Relaxed structures: Fm-3m TaN(100) on P4/mmm CoPt(001)

4 cells of TaN(100) on 5 of CoPt(001), with [01-1] along [120]; the film is strained by −3.7% and −3.7% in the plane and +2.1% along its normal. The learned potential PET-MAD placed the film on the substrate, for up to three pairs of terminations. DFT then relaxed up to 6 Å on each side of the interface, with the rest of the substrate held and the rest of the film rigid, and the same atoms of each slab alone.

The strained slab of Fm-3m TaN(100) alone (24 N and 24 Ta atoms), relaxed in r2SCAN+rVV10:
48
Lattice="2.6719 5.3438 0 -5.3438 2.6719 0 0 0 25.92" pbc="T T F"
N -0.77 0.687 6.36
N -3.442 2.023 6.36
N 0.566 3.359 6.36
N -2.106 4.695 6.36
Ta -1.466 2.701 6.8
Ta -4.138 4.037 6.799
Ta -0.13 5.373 6.799
Ta -2.802 6.709 6.799
Ta -0.659 0.647 9.08
Ta -3.331 1.983 9.081
Ta 0.677 3.319 9.08
Ta -1.995 4.655 9.081
N -1.331 2.652 9.712
N -4.003 3.988 9.712
N 0.005 5.324 9.712
N -2.667 6.66 9.712
N -0.665 0.649 11.51
N -3.337 1.985 11.51
N 0.671 3.321 11.51
N -2.001 4.657 11.51
Ta -1.333 2.653 11.85
Ta -4.005 3.989 11.85
Ta 0.003 5.325 11.849
Ta -2.669 6.661 11.85
Ta -0.673 0.653 13.98
Ta -3.345 1.989 13.98
Ta 0.663 3.325 13.98
Ta -2.009 4.661 13.98
N -1.342 2.656 14.764
N -4.014 3.992 14.764
N -0.006 5.328 14.764
N -2.678 6.664 14.764
N -0.678 0.649 16.759
N -3.35 1.985 16.759
N 0.658 3.321 16.759
N -2.014 4.657 16.759
Ta -1.346 2.653 16.907
Ta -4.018 3.989 16.907
Ta -0.01 5.325 16.907
Ta -2.682 6.66 16.907
Ta -0.682 0.647 18.936
Ta -3.354 1.983 18.936
Ta 0.654 3.319 18.936
Ta -2.018 4.655 18.936
N -1.35 2.652 19.303
N -4.021 3.988 19.303
N -0.014 5.324 19.303
N -2.686 6.66 19.303

The interface (20 Co, 24 N, 20 Pt and 24 Ta atoms), relaxed in r2SCAN+rVV10:
88
Lattice="2.6719 5.3438 0 -5.3438 2.6719 0 0 0 40.96" pbc="T T F"
Pt -1.336 1.336 6.633
Pt -4.008 4.008 6.633
Pt -1.336 4.008 6.633
Pt 1.336 4.008 6.633
Pt -1.336 6.68 6.633
Co 0 0 8.488
Co -2.672 2.672 8.488
Co 0 2.672 8.488
Co -2.672 5.344 8.488
Co 0 5.344 8.488
Pt -1.336 1.336 10.344
Pt -4.008 4.008 10.344
Pt -1.336 4.008 10.344
Pt 1.336 4.008 10.344
Pt -1.336 6.68 10.344
Co 0 0 12.199
Co -2.672 2.672 12.199
Co 0 2.672 12.199
Co -2.672 5.344 12.199
Co 0 5.344 12.199
Pt -1.336 1.336 14.055
Pt -4.008 4.008 14.055
Pt -1.336 4.008 14.055
Pt 1.336 4.008 14.055
Pt -1.336 6.68 14.055
Co -0.013 0.012 15.903
Co -2.664 2.661 15.906
Co -0.008 2.684 15.906
Co -2.659 5.332 15.903
Co 0 5.344 15.903
Pt -4.008 4.008 17.691
Pt -1.349 1.348 17.799
Pt -1.322 3.996 17.799
Pt 1.342 4.024 17.758
Pt -1.341 6.664 17.758
Co 0.008 0.042 19.564
Co 0.127 2.647 19.6
Co -2.799 2.7 19.596
Co -2.679 5.3 19.562
Co 0 5.347 19.665
Ta -2.67 6.669 21.648
Ta -1.336 2.658 21.713
Ta -4.006 3.998 21.651
Ta 0 5.332 22.054
N -0.595 0.634 22.37
N -3.452 2.018 22.381
N 0.782 3.305 22.379
N -2.074 4.687 22.37
N -1.333 2.661 23.803
N -0.001 5.334 24.238
Ta -0.701 0.744 24.564
Ta -3.247 2.02 24.566
Ta 0.579 3.305 24.565
Ta -1.969 4.576 24.564
N -2.67 6.669 24.706
N -4.008 3.998 24.752
Ta 0.003 5.333 26.463
N -0.688 0.639 26.839
N -3.342 1.963 26.837
N 0.67 3.358 26.837
N -1.98 4.685 26.839
Ta -1.337 2.662 26.971
Ta -4.006 3.998 26.966
Ta -2.672 6.669 27.022
Ta -0.666 0.658 29.072
Ta -3.338 1.994 29.072
Ta 0.67 3.33 29.072
Ta -2.002 4.666 29.072
N -1.335 2.661 29.857
N -4.007 3.997 29.857
N 0.001 5.333 29.857
N -2.671 6.669 29.857
N -0.67 0.655 31.851
N -3.342 1.99 31.851
N 0.666 3.326 31.851
N -2.006 4.662 31.851
Ta -1.339 2.658 31.999
Ta -4.011 3.994 31.999
Ta -0.003 5.33 31.999
Ta -2.675 6.666 31.999
Ta -0.675 0.653 34.029
Ta -3.347 1.988 34.029
Ta 0.661 3.325 34.029
Ta -2.011 4.66 34.029
N -1.342 2.658 34.396
N -4.014 3.993 34.396
N -0.006 5.329 34.396
N -2.678 6.665 34.396
